Relaxed crystal structures

Y2Re2C3 (C2/m), relaxed in r2SCAN:
{"group": "C2/m", "cell": {"a": 11.752, "b": 3.281, "c": 5.687, "beta": 114.42}, "sites": [["Y", "4i", 0.3909, 0, 0.1838], ["Re", "4i", 0.1564, 0, 0.3212], ["C", "2a", 0, 0, 0], ["C", "4i", 0.2479, 0, 0.7311]]}

Re2C (P63/mmc), relaxed in r2SCAN:
{"group": "P6_3/mmc", "cell": {"a": 2.847, "c": 9.844}, "sites": [["Re", "4f", "1/3", "2/3", 0.6083], ["C", "2c", "1/3", "2/3", 0.25]]}

ReC (P-6m2), relaxed in PBE:
{"group": "P-6m2", "cell": {"a": 2.879, "c": 2.814}, "sites": [["Re", "1a", 0, 0, 0], ["C", "1d", "1/3", "2/3", 0.5]]}

TaReC2 (P-6m2), relaxed in r2SCAN:
{"group": "P-6m2", "cell": {"a": 2.919, "c": 5.76}, "sites": [["Ta", "1a", 0, 0, 0], ["Re", "1b", 0, 0, 0.5], ["C", "2h", "1/3", "2/3", 0.2687]]}

LuReC2 (P63/mmc), relaxed in r2SCAN:
{"group": "P6_3/mmc", "cell": {"a": 3.106, "c": 10.998}, "sites": [["Lu", "2a", 0, 0, 0], ["Re", "2d", "1/3", "2/3", 0.75], ["C", "4f", "1/3", "2/3", 0.1389]]}

Sc2ReC2N (P63/mmc), relaxed in r2SCAN:
{"group": "P6_3/mmc", "cell": {"a": 3.078, "c": 15.901}, "sites": [["N", "2a", 0, 0, 0], ["Re", "2b", 0, 0, 0.25], ["Sc", "4f", "1/3", "2/3", 0.0826], ["C", "4f", "1/3", "2/3", 0.6725]]}

ScHfReC3 (P-6m2), relaxed in r2SCAN:
{"group": "P-6m2", "cell": {"a": 3.134, "c": 16.046}, "sites": [["Re", "1a", 0, 0, 0], ["C", "2h", "1/3", "2/3", 0.0757], ["Sc", "2i", "2/3", "1/3", 0.1639], ["C", "2g", 0, 0, 0.2531], ["Hf", "2h", "1/3", "2/3", 0.3312], ["C", "2i", "2/3", "1/3", 0.4236], ["Re", "1b", 0, 0, 0.5]]}

ScTiReC3 (P-6m2), relaxed in r2SCAN:
{"group": "P-6m2", "cell": {"a": 3.048, "c": 15.785}, "sites": [["Re", "1a", 0, 0, 0], ["C", "2h", "1/3", "2/3", 0.0782], ["Sc", "2i", "2/3", "1/3", 0.1691], ["C", "2g", 0, 0, 0.2612], ["Ti", "2h", "1/3", "2/3", 0.3344], ["C", "2i", "2/3", "1/3", 0.421], ["Re", "1b", 0, 0, 0.5]]}

ReC (Pm-3m), relaxed in PBE:
{"group": "Pm-3m", "cell": {"a": 4.125}, "sites": [["Re", "3c", 0, 0.5, 0.5], ["C", "3d", 0.5, 0, 0]]}

CaReCN (P63mc), relaxed in PBE:
{"group": "P6_3mc", "cell": {"a": 3.022, "c": 11.673}, "sites": [["Ca", "2a", 0, 0, 0], ["C", "2b", "1/3", "2/3", 0.1426], ["Re", "2b", "1/3", "2/3", 0.7496], ["N", "2b", "1/3", "2/3", 0.3556]]}
